Relaxed structures from a DFT study of Ag on Sn's site in free-standing monolayer SnO

They can include metastable forms and reference structures, such as a clean host or a free molecule. Learned potentials proposed many of the starting structures, and made any amorphous part.

A slab (AgO50Sn49, charge +2, net moment 1 μB), relaxed in HSE06:
100
Lattice="18.8887 0 0 0 18.8887 0 0 0 18" pbc="T T F"
Sn 2.073 16.92 7.276
Sn 9.393 2.103 7.419
Sn 5.878 17.01 7.442
Sn 12.984 17.067 7.431
Sn 13.323 1.982 7.525
Sn 5.897 13.065 7.487
Sn 9.397 17.148 7.501
Sn 5.496 2.033 7.599
Sn 9.458 5.655 7.584
Sn 9.493 9.163 7.626
Sn 9.478 13.065 7.562
Sn 13.024 13.129 7.553
Sn 1.947 13.244 7.558
Sn 5.59 9.333 7.678
Sn 13.347 9.339 7.715
Sn 16.937 13.304 7.66
Sn 16.868 16.898 7.665
Sn 5.351 5.638 7.761
Sn 13.568 5.596 7.753
Sn 1.82 9.578 7.775
Sn 17.01 9.573 7.804
O 18.87 16.494 7.79
Sn 1.675 5.688 8.028
Sn 17.194 5.623 8.053
O 7.46 2.132 8.531
O 11.375 2.071 8.467
O 3.952 13.208 8.533
O 5.96 15.023 8.497
O 9.438 15.173 8.54
O 12.934 15.15 8.548
O 14.89 16.955 8.521
O 9.387 0.279 8.602
Sn 17.524 1.627 8.582
O 7.366 5.62 8.64
O 4.105 16.902 8.6
O 5.64 0.188 8.679
O 13.237 0.162 8.677
Sn 1.456 1.615 8.674
O 11.575 5.582 8.657
O 7.532 9.171 8.744
O 9.496 11.041 8.682
O 14.91 13.309 8.675
O 2.095 15.176 8.665
O 11.225 17.219 8.726
O 1.977 18.539 8.71
O 9.451 3.884 8.8
O 11.438 9.17 8.791
O 5.791 11.243 8.776
O 13.142 11.277 8.791
O 7.746 13.067 8.832
O 0.006 13.484 8.83
O 7.598 17.167 8.779
O 13.498 3.641 8.898
O 5.41 7.479 8.924
O 13.52 7.451 8.909
O 17.07 7.653 8.945
O 3.707 9.562 8.915
O 1.871 11.541 8.897
O 16.968 11.588 8.927
O 11.202 13.125 8.877
O 16.822 15.208 8.866
O 17.006 18.501 8.906
O 3.433 1.819 9.035
O 15.524 1.753 8.969
O 5.389 3.751 8.966
O 9.483 7.314 8.953
O 1.77 7.709 8.961
O 15.184 9.561 9.02
O 18.842 9.685 8.998
O 1.546 3.608 9.234
O 15.392 5.525 9.187
O 3.461 5.605 9.173
O 17.331 3.594 9.317
O 0.002 5.775 9.462
Sn 0.13 15.403 9.585
Sn 4.043 15.065 9.737
Sn 7.549 0.212 9.814
Sn 11.264 0.224 9.786
Sn 7.664 15.086 9.827
Sn 14.803 15.133 9.825
Sn 11.191 15.152 9.839
Sn 7.503 3.823 9.895
Sn 11.401 3.771 9.866
Sn 7.649 11.148 9.928
Sn 3.873 11.464 9.946
Sn 3.892 18.642 9.881
Sn 14.993 18.736 9.905
Sn 7.49 7.397 9.975
Sn 11.457 7.367 9.988
Sn 11.291 11.163 9.954
Sn 15.014 11.478 10.022
Sn -0.001 11.605 10.086
O 0.041 1.404 10.154
Sn 15.219 3.62 10.224
Sn 3.661 3.717 10.246
Sn 15.239 7.609 10.188
Sn 3.648 7.666 10.162
Sn 18.866 7.841 10.262
Ag 0.094 17.991 10.572
Sn 0.016 3.963 10.724

A slab (AgO50Sn49, charge +2, net moment 3 μB), relaxed in HSE06:
100
Lattice="18.8887 0 0 0 18.8887 0 0 0 18" pbc="T T F"
Sn 16.871 17.107 7.506
Sn 2.058 16.909 7.608
Sn 16.906 13.268 7.786
Sn 1.865 13.378 7.803
Sn 5.654 1.855 7.942
Sn 9.365 2.071 7.945
Sn 9.321 5.755 7.933
Sn 9.416 9.274 7.908
Sn 13.348 9.261 7.929
Sn 17.129 9.435 7.949
Sn 5.509 9.539 7.924
Sn 9.537 13.031 7.93
Sn 13.093 12.996 7.862
Sn 5.857 13.166 7.875
Sn 5.949 16.899 7.897
Sn 13.168 2.109 8.038
Sn 13.339 5.644 7.988
Sn 17.232 5.623 8.045
Sn 1.875 5.686 8.041
Sn 5.409 5.719 7.956
Sn 1.798 9.642 7.955
Sn 9.518 17.043 7.985
O 18.812 16.679 8.06
Sn 13.038 17.216 8.067
Sn 1.818 1.603 8.414
Sn 17.116 1.754 8.424
O 3.821 13.321 8.802
O 16.568 15.391 8.78
O 13.075 14.987 8.873
O 4.067 16.828 8.934
O 11.344 5.714 8.971
O 7.274 5.768 9.04
O 1.864 7.667 8.997
O 11.428 9.211 8.99
O 7.424 9.37 8.987
O 17.015 11.425 8.962
O 15.038 13.195 9.015
O 18.624 13.579 9.04
O 9.596 15.034 9
O 1.92 15.22 9.029
O 2.018 18.537 9.05
O 16.707 18.689 9.024
O 9.445 0.159 9.06
O 7.501 2.005 9.127
O 11.224 2.16 9.119
O 5.483 3.747 9.075
O 15.363 5.586 9.139
O 17.211 7.527 9.132
O 5.353 7.666 9.06
O 15.288 9.37 9.136
O 9.507 11.055 9.101
O 13.29 11.149 9.08
O 1.715 11.679 9.079
O 7.774 13.063 9.143
O 5.94 14.973 9.084
O 5.798 18.833 9.066
O 13.135 0.32 9.221
O 3.736 1.672 9.202
O 15.225 2.028 9.185
O 1.866 3.536 9.198
O 17.266 3.678 9.243
O 9.287 3.993 9.172
O 13.422 7.436 9.199
O 3.588 9.711 9.166
O 5.673 11.403 9.164
O 11.344 12.989 9.184
O 7.739 16.975 9.227
O 13.279 3.881 9.337
O 3.602 5.637 9.336
O 9.345 7.505 9.253
O 0.031 9.597 9.256
O 11.309 17.122 9.294
O 0.176 5.626 9.381
O 0.019 1.629 9.484
O 14.467 17.048 9.61
Sn 18.804 15.494 9.81
Sn 14.89 15.089 9.903
Sn 3.91 15.062 10.132
Sn 15.166 11.264 10.227
Sn 3.722 11.573 10.227
Sn 3.92 18.588 10.213
Sn 7.609 0.055 10.291
Sn 11.22 0.23 10.347
Sn 7.398 3.892 10.271
Sn 11.224 3.967 10.321
Sn 11.358 7.477 10.273
Sn 15.295 7.505 10.323
Sn 7.361 7.587 10.255
Sn 3.628 7.712 10.316
Sn 11.369 11.071 10.265
Sn 7.594 11.2 10.272
Sn 18.801 11.589 10.258
Sn 7.741 14.992 10.286
Sn 11.331 15.002 10.252
Ag 18.816 18.243 10.334
Sn 14.982 0.051 10.407
Sn 3.769 3.714 10.367
Sn 15.185 3.853 10.404
Sn 0.106 7.665 10.371
Sn 0.123 3.749 10.494

A slab (AgO50Sn49, charge +1, net moment 2 μB), relaxed in HSE06:
100
Lattice="18.8887 0 0 0 18.8887 0 0 0 18" pbc="T T F"
Sn 2.051 16.922 7.588
Sn 16.828 16.907 7.587
Sn 9.458 2.086 7.842
Sn 9.446 5.707 7.844
Sn 9.434 9.209 7.805
Sn 5.539 9.375 7.839
Sn 13.339 9.388 7.837
Sn 9.435 13.04 7.84
Sn 5.854 13.116 7.78
Sn 13.029 13.103 7.784
Sn 1.947 13.345 7.771
Sn 16.954 13.335 7.772
Sn 5.924 17.006 7.836
Sn 12.967 16.984 7.838
Sn 5.644 1.97 7.905
Sn 13.257 1.969 7.909
Sn 5.434 5.651 7.903
Sn 13.456 5.673 7.9
Sn 1.811 9.598 7.887
Sn 17.094 9.608 7.884
Sn 9.447 17.07 7.894
Sn 1.756 5.667 7.973
Sn 17.127 5.682 7.971
O 18.885 16.63 8.105
Sn 1.764 1.654 8.375
Sn 17.1 1.658 8.372
O 3.923 13.25 8.824
O 14.971 13.232 8.815
O 7.388 5.689 8.892
O 11.505 5.705 8.89
O 7.455 9.216 8.899
O 11.414 9.224 8.891
O 5.957 15.015 8.866
O 12.931 14.991 8.878
O 9.44 15.065 8.887
O 5.769 0.14 9.038
O 13.125 0.121 9.024
O 9.456 0.212 8.967
O 7.561 2.11 8.974
O 11.352 2.11 8.989
O 1.77 7.633 8.974
O 17.126 7.65 8.973
O 9.43 11.013 8.953
O 5.703 11.245 8.998
O 13.175 11.243 9.015
O 1.857 11.563 9.006
O 17.053 11.563 9.017
O 0.011 13.508 8.958
O 2.092 15.223 8.954
O 16.801 15.206 8.957
O 4.159 16.93 8.995
O 14.729 16.905 9.001
O 2.048 18.593 9.003
O 16.819 18.592 8.987
O 1.726 3.61 9.137
O 17.14 3.619 9.127
O 5.49 3.795 9.144
O 13.406 3.815 9.131
O 9.455 3.976 9.114
O 5.398 7.513 9.054
O 13.485 7.537 9.056
O 3.637 9.547 9.073
O 15.257 9.562 9.053
O 7.691 13.025 9.111
O 11.179 13.016 9.105
O 3.657 1.816 9.167
O 15.216 1.818 9.186
O 3.522 5.613 9.192
O 15.365 5.64 9.196
O 9.439 7.427 9.166
O 0.011 9.647 9.162
O 7.667 17.097 9.173
O 11.226 17.08 9.177
O 18.883 5.652 9.297
O 18.873 1.643 9.463
Sn 0.002 15.41 9.824
Sn 15.096 11.449 10.14
Sn 3.798 11.451 10.14
Sn 3.988 15.077 10.071
Sn 14.904 15.054 10.074
Sn 11.277 0.148 10.205
Sn 7.627 0.158 10.204
Sn 7.514 3.903 10.196
Sn 11.39 3.914 10.196
Sn 7.441 7.476 10.169
Sn 11.44 7.488 10.167
Sn 3.605 7.627 10.241
Sn 15.285 7.649 10.237
Sn 7.577 11.112 10.159
Sn 11.291 11.11 10.16
Sn 0.012 11.615 10.207
Sn 7.666 15.018 10.175
Sn 11.214 15.006 10.177
Sn 3.923 18.694 10.188
Sn 14.96 18.678 10.188
Sn 3.689 3.758 10.323
Sn 15.194 3.777 10.324
Sn 0.003 7.716 10.271
Ag 18.876 18.196 10.273
Sn 18.877 3.767 10.413

A slab (AgO50Sn49, net moment 1 μB), relaxed in HSE06:
100
Lattice="18.8887 0 0 0 18.8887 0 0 0 18" pbc="T T F"
Sn 2.041 1.932 7.697
Sn 16.822 2.007 7.684
Sn 5.909 1.853 7.901
Sn 9.459 1.865 7.947
Sn 12.992 1.951 7.901
Sn 1.95 5.5 7.906
Sn 17.005 5.544 7.905
Sn 5.775 5.742 7.888
Sn 13.088 5.811 7.892
Sn 9.395 5.864 7.914
Sn 13.346 9.444 7.928
Sn 5.5 9.514 7.93
Sn 9.399 9.615 7.887
Sn 9.462 13.134 7.915
Sn 13.398 13.133 7.932
Sn 5.5 13.242 7.941
Sn 17.026 13.18 7.93
Sn 1.833 13.257 7.938
Sn 9.501 16.818 7.92
Sn 5.717 16.929 7.904
Sn 13.213 16.944 7.902
Sn 1.86 17.246 7.911
Sn 16.929 17.259 7.893
Sn 1.816 9.32 7.99
Sn 17.149 9.283 7.987
O 18.876 2.225 8.281
O 16.76 0.262 8.938
O 15.03 5.689 8.945
O 11.385 9.576 8.944
O 2.045 0.211 9
O 5.911 3.84 8.962
O 9.423 3.884 8.957
O 12.97 3.957 8.992
O 3.892 5.61 9.006
O 7.414 9.631 8.98
O 1.773 11.343 9.021
O 17.152 11.269 9.039
O 11.486 13.095 8.981
O 7.439 13.166 8.966
O 16.985 15.198 8.975
O 1.799 15.277 9.04
O 3.769 17.048 9
O 18.802 17.13 9.035
O 9.496 18.736 9
O 5.843 18.758 9.045
O 13.081 18.838 8.986
O 4.136 1.896 9.052
O 14.743 2.013 9.074
O 2.096 3.622 9.082
O 16.82 3.697 9.092
O 0.05 5.376 9.089
O 11.186 5.907 9.126
O 1.867 7.348 9.082
O 17.126 7.346 9.125
O 5.627 7.646 9.081
O 9.374 7.843 9.081
O 15.308 9.326 9.117
O 13.441 11.256 9.142
O 5.421 11.387 9.123
O 13.345 15.02 9.069
O 5.587 15.089 9.15
O 7.645 16.795 9.07
O 11.356 16.802 9.111
O 15.091 17.057 9.082
O 7.689 1.831 9.222
O 11.23 1.901 9.231
O 7.612 5.862 9.165
O 13.219 7.644 9.166
O 3.611 9.398 9.189
O 9.428 11.384 9.221
O 15.274 13.172 9.179
O 3.59 13.311 9.169
O 18.869 13.342 9.176
O 9.499 14.882 9.155
O 0.055 9.297 9.306
Sn 18.824 15.291 9.938
Sn 0.011 3.454 9.993
Ag 18.839 0.437 10.087
Sn 3.871 0.066 10.173
Sn 14.994 0.141 10.169
Sn 3.977 3.724 10.185
Sn 14.925 3.83 10.185
Sn 7.643 3.859 10.239
Sn 11.215 3.918 10.238
Sn 15.151 7.458 10.25
Sn 7.513 7.752 10.243
Sn 11.276 7.753 10.245
Sn 11.423 11.321 10.235
Sn 7.439 11.387 10.237
Sn 7.551 14.985 10.247
Sn 11.419 14.951 10.241
Sn 15.16 15.163 10.238
Sn 7.653 18.75 10.245
Sn 11.308 18.793 10.242
Sn 0.056 7.281 10.316
Sn 3.769 7.454 10.25
Sn 15.276 11.247 10.286
Sn 0.02 11.263 10.306
Sn 3.613 11.351 10.292
Sn 3.706 15.233 10.253

A slab (AgO50Sn49, charge -1), relaxed in r2SCAN+rVV10:
100
Lattice="18.7767 0 0 0 18.7767 0 0 0 18" pbc="T T F"
Sn 2.06 1.886 7.663
Sn 16.717 1.875 7.663
Sn 5.865 1.897 7.904
Sn 12.912 1.877 7.904
Sn 1.856 5.469 7.896
Sn 16.906 5.465 7.897
Sn 5.697 5.732 7.892
Sn 13.086 5.726 7.892
Sn 9.399 5.832 7.917
Sn 5.454 9.394 7.933
Sn 13.329 9.411 7.934
Sn 9.394 9.49 7.893
Sn 9.383 13.008 7.904
Sn 5.469 13.087 7.938
Sn 13.305 13.103 7.94
Sn 9.379 16.74 7.927
Sn 5.682 16.842 7.912
Sn 13.09 16.833 7.913
Sn 1.867 17.035 7.924
Sn 16.927 17.03 7.926
Sn 9.389 1.891 7.96
Sn 1.739 9.318 7.994
Sn 17.029 9.327 7.995
Sn 1.813 13.256 7.995
Sn 16.975 13.266 7.996
O -0.001 2.152 8.231
O 2.074 0.181 8.966
O 16.712 0.171 8.97
O 4.084 1.925 9.038
O 14.692 1.904 9.039
O 5.833 3.879 9.009
O 9.396 3.902 8.993
O 12.947 3.861 8.998
O 3.786 5.598 8.988
O 14.983 5.592 9.003
O 7.407 9.473 8.957
O 11.381 9.485 8.961
O 7.4 13.001 8.99
O 11.365 13.012 8.986
O 0.011 16.975 9.029
O 5.822 18.725 9.016
O 9.382 18.677 9.002
O 12.952 18.706 9.025
O 2.041 3.593 9.057
O 16.725 3.582 9.053
O 18.766 5.316 9.118
O 7.577 5.846 9.109
O 11.219 5.842 9.119
O 1.764 7.321 9.069
O 16.996 7.326 9.063
O 5.561 7.568 9.145
O 13.224 7.577 9.131
O 9.4 7.746 9.14
O 5.422 11.213 9.142
O 13.356 11.235 9.144
O 1.763 11.283 9.061
O 17.015 11.296 9.062
O 9.377 14.785 9.108
O 5.597 14.951 9.087
O 13.172 14.957 9.104
O 1.908 15.154 9.138
O 7.566 16.729 9.141
O 11.192 16.725 9.134
O 3.835 16.947 9.073
O 14.948 16.938 9.06
O 7.63 1.908 9.249
O 11.147 1.895 9.249
O 3.554 9.309 9.165
O 15.22 9.327 9.176
O 9.388 11.239 9.211
O 3.641 13.16 9.202
O 15.141 13.179 9.195
O 0.008 13.292 9.236
O 16.889 15.159 9.15
O 18.771 9.298 9.328
Ag 0.004 0.374 10.039
Sn 18.772 3.342 9.977
Sn 3.848 0.079 10.177
Sn 14.933 0.062 10.177
Sn 3.895 3.728 10.19
Sn 14.877 3.712 10.19
Sn 7.405 11.233 10.243
Sn 11.371 11.245 10.244
Sn 7.479 14.859 10.248
Sn 11.282 14.862 10.249
Sn 7.592 3.892 10.259
Sn 11.195 3.882 10.259
Sn 18.768 7.272 10.313
Sn 3.663 7.408 10.258
Sn 15.108 7.414 10.259
Sn 7.487 7.674 10.26
Sn 11.306 7.678 10.26
Sn 3.59 11.249 10.312
Sn 0.001 11.318 10.337
Sn 15.188 11.268 10.313
Sn 3.741 15.107 10.294
Sn 15.043 15.112 10.296
Sn 0.011 15.256 10.303
Sn 7.577 18.688 10.269
Sn 11.191 18.678 10.27

A slab (AgO50Sn49, charge -1), relaxed in r2SCAN+rVV10:
100
Lattice="18.7767 0 0 0 18.7767 0 0 0 18" pbc="T T F"
Sn 16.882 2.062 7.668
Sn 16.9 16.719 7.668
Sn 1.744 1.868 7.921
Sn 13.309 1.854 7.899
Sn 5.696 5.464 7.934
Sn 9.387 5.457 7.929
Sn 1.939 5.674 7.908
Sn 13.044 5.701 7.889
Sn 16.88 5.86 7.902
Sn 2.043 9.373 7.922
Sn 5.767 9.381 7.9
Sn 9.283 9.397 7.887
Sn 12.949 9.402 7.91
Sn 16.908 12.911 7.902
Sn 1.946 13.093 7.91
Sn 13.057 13.083 7.888
Sn 5.67 13.307 7.935
Sn 9.365 13.328 7.928
Sn 1.745 16.933 7.924
Sn 13.316 16.9 7.899
Sn 9.468 1.736 7.99
Sn 5.531 1.811 7.99
Sn 16.895 9.387 7.952
Sn 5.515 16.977 7.991
Sn 9.456 17.023 7.992
O 16.62 0.001 8.239
O 1.802 0.016 9.033
O 18.594 2.079 8.959
O 13.176 3.791 8.984
O 16.847 4.084 9.045
O 0.053 5.815 9.011
O 14.896 5.837 9.005
O 5.778 7.396 8.985
O 9.304 7.412 8.951
O 0.108 9.376 8.998
O 14.883 9.397 8.982
O 5.761 11.366 8.98
O 9.288 11.382 8.958
O 14.925 12.941 8.993
O 0.078 12.953 9.028
O 16.878 14.691 9.038
O 13.192 14.975 9.003
O 18.605 16.715 8.971
O 7.506 1.761 9.058
O 11.461 1.762 9.075
O 3.631 1.907 9.13
O 15.178 2.041 9.069
O 1.834 3.831 9.075
O 7.571 5.421 9.14
O 3.832 5.589 9.082
O 11.209 5.569 9.144
O 2.052 7.557 9.136
O 12.933 7.585 9.105
O 3.993 9.372 9.108
O 11.031 9.405 9.127
O 2.057 11.19 9.125
O 12.941 11.217 9.118
O 3.818 13.176 9.105
O 11.202 13.219 9.122
O 7.538 13.357 9.137
O 1.84 14.956 9.056
O 15.196 16.722 9.06
O 3.62 16.895 9.143
O 7.486 17.012 9.057
O 11.456 16.987 9.064
O 13.462 18.761 9.118
O 5.494 0.008 9.232
O 5.627 3.637 9.201
O 9.476 3.555 9.158
O 16.874 7.628 9.241
O 7.534 9.39 9.208
O 16.893 11.144 9.244
O 5.597 15.145 9.191
O 9.452 15.214 9.175
O 9.487 18.765 9.322
Ag 18.405 0.01 10.034
Sn 15.431 18.77 9.985
Sn 18.7 3.847 10.177
Sn 15.043 3.9 10.193
Sn 7.545 7.406 10.239
Sn 3.921 7.472 10.244
Sn 3.915 11.281 10.246
Sn 7.528 11.373 10.238
Sn 15.07 14.87 10.191
Sn 18.719 14.936 10.177
Sn 3.528 0.014 10.299
Sn 7.468 -0.002 10.332
Sn 7.538 3.589 10.308
Sn 3.678 3.736 10.291
Sn 11.371 3.667 10.256
Sn 11.104 7.495 10.254
Sn 0.093 7.571 10.263
Sn 14.889 7.597 10.251
Sn 0.106 11.187 10.266
Sn 14.903 11.191 10.253
Sn 11.099 11.305 10.253
Sn 3.665 15.05 10.292
Sn 11.365 15.1 10.257
Sn 7.509 15.187 10.309
Sn 11.507 18.762 10.313

A slab (AgO50Sn49, charge -1), relaxed in HSE06:
100
Lattice="18.8887 0 0 0 18.8887 0 0 0 18" pbc="T T F"
Sn 1.982 1.82 7.796
Sn 16.89 1.806 7.795
Sn 2.004 17.085 7.787
Sn 16.9 17.071 7.788
Sn 13.048 1.928 7.864
Sn 5.846 1.954 7.865
Sn 9.454 2.007 7.894
Sn 1.85 5.486 7.887
Sn 17.012 5.492 7.889
Sn 5.615 5.757 7.869
Sn 13.284 5.767 7.87
Sn 9.46 5.889 7.866
Sn 1.742 9.441 7.911
Sn 5.465 9.431 7.889
Sn 9.444 9.444 7.867
Sn 13.423 9.463 7.889
Sn 17.147 9.458 7.911
Sn 9.429 13.004 7.866
Sn 5.611 13.128 7.868
Sn 13.267 13.136 7.867
Sn 1.879 13.405 7.885
Sn 17.037 13.411 7.883
Sn 9.436 16.893 7.894
Sn 13.037 16.943 7.864
Sn 5.846 16.969 7.863
O 18.878 1.988 8.613
O 0.01 16.897 8.589
O 5.927 0.023 8.941
O 9.445 0.006 8.911
O 7.427 9.433 8.903
O 11.462 9.456 8.902
O 12.962 18.876 8.941
O 2.122 0.007 8.995
O 4.037 1.898 9.007
O 14.842 1.869 9.022
O 5.778 3.905 9.001
O 13.122 3.893 8.978
O 9.463 4.031 8.98
O 3.728 5.627 9.034
O 7.535 5.889 8.977
O 11.383 5.896 8.992
O 1.748 7.422 8.957
O 17.122 7.44 8.952
O 1.768 11.46 8.951
O 17.14 11.478 8.957
O 7.51 12.997 8.995
O 11.348 13.003 8.98
O 15.156 13.268 9.027
O 9.426 14.867 8.975
O 5.774 15.001 8.975
O 13.104 14.989 8.998
O 4.054 17.024 9.021
O 14.844 16.994 9.006
O 16.766 18.877 8.995
O 2.005 3.608 9.085
O 16.853 3.602 9.072
O 18.87 5.391 9.079
O 15.149 5.639 9.058
O 5.491 7.614 9.103
O 13.406 7.645 9.091
O 3.526 9.431 9.101
O 15.363 9.468 9.101
O 5.487 11.25 9.09
O 13.394 11.281 9.103
O 3.744 13.257 9.052
O 0.019 13.508 9.075
O 2.04 15.295 9.068
O 16.879 15.288 9.082
O 7.686 2.03 9.152
O 11.221 2.012 9.157
O 9.455 7.715 9.159
O 0 9.45 9.244
O 9.433 11.174 9.157
O 7.67 16.887 9.159
O 11.202 16.87 9.155
Ag 0 18.879 10.018
Sn 3.944 0.017 10.135
Sn 18.874 3.485 10.107
Sn 0.014 15.415 10.097
Sn 14.944 18.874 10.135
Sn 7.661 0.015 10.198
Sn 3.867 3.723 10.189
Sn 15.008 3.712 10.19
Sn 7.606 3.967 10.185
Sn 11.309 3.959 10.185
Sn 18.879 7.405 10.213
Sn 3.61 7.503 10.205
Sn 15.273 7.529 10.207
Sn 7.476 7.663 10.197
Sn 11.428 7.68 10.198
Sn 7.463 11.211 10.198
Sn 11.41 11.227 10.197
Sn 3.618 11.37 10.205
Sn 15.277 11.396 10.204
Sn 0.01 11.496 10.211
Sn 7.584 14.937 10.184
Sn 11.28 14.929 10.185
Sn 3.885 15.182 10.186
Sn 15.017 15.169 10.185
Sn 11.229 18.886 10.198

A slab (AgO50Sn49, charge -2, net moment 1 μB), relaxed in r2SCAN+rVV10:
100
Lattice="18.7767 0 0 0 18.7767 0 0 0 18" pbc="T T F"
Sn 16.662 16.714 7.641
Sn 16.728 1.961 7.687
Sn 1.683 1.693 7.927
Sn 13.21 1.955 7.927
Sn 9.189 9.325 7.939
Sn 5.508 9.366 7.949
Sn 13.13 16.841 7.935
Sn 1.767 16.992 7.863
Sn 5.673 1.781 8.021
Sn 9.558 1.945 8.011
Sn 5.53 5.433 7.974
Sn 1.863 5.459 7.987
Sn 9.339 5.644 7.958
Sn 13.199 5.84 7.966
Sn 16.984 5.771 7.999
Sn 1.973 9.433 8.002
Sn 13.134 9.381 7.998
Sn 13.078 12.934 7.973
Sn 16.928 13.044 7.976
Sn 9.322 13.094 7.966
Sn 1.932 13.342 7.957
Sn 5.66 13.32 7.966
Sn 9.547 16.934 8.02
Sn 5.763 17.037 8.023
Sn 17.106 9.437 8.07
O 16.402 18.716 8.291
O 18.547 16.678 8.621
O 18.509 1.929 8.838
O 13.07 0.016 8.854
O 3.734 1.737 9.047
O 5.494 7.376 9.019
O 1.975 7.452 9.037
O 11.093 9.337 9.005
O 5.579 11.355 9.002
O 3.849 17.005 9.035
O 9.63 0.072 9.143
O 7.685 1.898 9.134
O 15.015 2.003 9.147
O 1.812 3.541 9.135
O 16.806 3.938 9.066
O 13.214 3.998 9.074
O 7.413 5.539 9.098
O 11.258 5.802 9.058
O 15.073 5.906 9.1
O 15.134 9.418 9.067
O 9.189 11.167 9.105
O 2.021 11.418 9.064
O 11.158 12.943 9.133
O 14.967 12.899 9.056
O 0.086 13.236 9.099
O 3.827 13.359 9.145
O 13.078 14.78 9.072
O 16.737 14.832 9.111
O 9.449 14.973 9.099
O 1.912 15.212 9.149
O 14.918 16.727 9.142
O 11.421 2.052 9.215
O 5.624 3.595 9.227
O 9.468 3.855 9.184
O 3.694 5.424 9.203
O 0.085 5.596 9.205
O 9.202 7.486 9.156
O 7.291 9.324 9.164
O 7.491 13.186 9.192
O 5.765 15.183 9.179
O 7.728 16.985 9.205
O 1.758 18.698 9.166
O 5.793 0.036 9.3
O 17.098 7.615 9.275
O 13.13 7.667 9.298
O 3.774 9.41 9.268
O 0.238 9.459 9.273
O 13.059 11.096 9.294
O 17.058 11.263 9.292
O 11.364 16.809 9.265
Sn 15.356 18.728 10.144
Sn 18.643 3.55 10.22
Sn 18.654 15.232 10.163
Ag 18.261 18.636 10.211
Sn 11.5 0.047 10.29
Sn 3.661 3.527 10.313
Sn 7.544 3.72 10.323
Sn 11.377 3.921 10.295
Sn 15.043 3.867 10.264
Sn 3.735 7.399 10.292
Sn 7.335 7.421 10.273
Sn 11.162 7.569 10.295
Sn 11.109 11.129 10.3
Sn 15.052 11.199 10.342
Sn 7.372 11.259 10.281
Sn 0.186 11.411 10.343
Sn 3.803 11.411 10.28
Sn 11.291 14.891 10.304
Sn 14.945 14.884 10.263
Sn 7.606 15.086 10.334
Sn 3.774 15.227 10.288
Sn 3.602 18.748 10.291
Sn 7.7 0.065 10.359
Sn 0.188 7.481 10.359
Sn 15.102 7.628 10.352

A slab (AgO50Sn49, charge -2, net moment 1 μB), relaxed in r2SCAN+rVV10:
100
Lattice="18.7767 0 0 0 18.7767 0 0 0 18" pbc="T T F"
Sn 16.68 16.747 7.644
Sn 16.697 1.995 7.659
Sn 1.722 1.721 7.897
Sn 13.173 1.949 7.918
Sn 5.495 9.377 7.943
Sn 9.193 9.367 7.939
Sn 13.152 16.824 7.918
Sn 1.747 17.025 7.877
Sn 5.723 1.764 8.019
Sn 9.556 1.913 8.008
Sn 1.889 5.432 7.974
Sn 5.576 5.441 7.967
Sn 9.336 5.671 7.958
Sn 16.964 5.743 7.988
Sn 13.164 5.843 7.968
Sn 1.963 9.394 7.999
Sn 13.149 9.382 7.999
Sn 13.131 12.923 7.967
Sn 16.951 13.035 7.978
Sn 9.329 13.086 7.958
Sn 1.908 13.341 7.962
Sn 5.61 13.319 7.963
Sn 9.552 16.882 8.009
Sn 5.748 17.016 8.018
Sn 17.119 9.396 8.07
O 16.404 18.756 8.28
O 18.524 1.985 8.74
O 18.536 16.739 8.677
O 13.031 -0.001 8.809
O 3.794 1.742 9.035
O 1.983 7.403 9.036
O 5.512 7.392 9.01
O 11.106 9.371 8.998
O 1.996 11.388 9.04
O 5.534 11.363 9.004
O 3.824 17.019 9.03
O 9.632 0.014 9.124
O 14.968 2.005 9.139
O 1.856 3.53 9.145
O 9.462 3.851 9.144
O 16.772 3.923 9.076
O 13.165 4.001 9.073
O 7.439 5.569 9.125
O 11.227 5.824 9.079
O 15.042 5.891 9.086
O 9.2 7.538 9.147
O 15.154 9.392 9.069
O 9.195 11.197 9.132
O 11.199 12.936 9.095
O 15.016 12.885 9.069
O 0.088 13.233 9.135
O 7.458 13.185 9.149
O 13.13 14.766 9.07
O 16.756 14.844 9.084
O 9.455 14.931 9.119
O 1.884 15.231 9.143
O 14.943 16.749 9.135
O 7.714 1.864 9.167
O 11.394 2.029 9.229
O 5.684 3.595 9.205
O 3.74 5.411 9.179
O 0.086 5.549 9.167
O 7.282 9.366 9.152
O 3.775 13.358 9.162
O 5.721 15.173 9.189
O 11.379 16.76 9.239
O 7.724 16.933 9.185
O 1.766 18.752 9.164
O 5.816 0.006 9.294
O 17.097 7.565 9.273
O 13.119 7.672 9.302
O 0.243 9.402 9.288
O 3.757 9.389 9.264
O 13.1 11.094 9.3
O 17.087 11.23 9.275
Sn 15.369 18.758 10.141
Sn 18.646 3.533 10.193
Sn 18.65 15.237 10.173
Ag 18.261 18.733 10.185
Sn 11.499 0.007 10.272
Sn 3.713 3.525 10.301
Sn 7.574 3.718 10.324
Sn 11.346 3.915 10.293
Sn 15.004 3.863 10.261
Sn 3.75 7.38 10.283
Sn 7.342 7.46 10.273
Sn 11.152 7.6 10.298
Sn 15.098 7.604 10.35
Sn 11.138 11.149 10.298
Sn 15.085 11.18 10.345
Sn 7.351 11.283 10.274
Sn 0.191 11.376 10.345
Sn 3.767 11.396 10.279
Sn 11.323 14.862 10.293
Sn 14.979 14.897 10.257
Sn 7.589 15.058 10.325
Sn 3.742 15.237 10.291
Sn 3.615 18.765 10.284
Sn 7.716 0.013 10.356
Sn 0.191 7.423 10.352
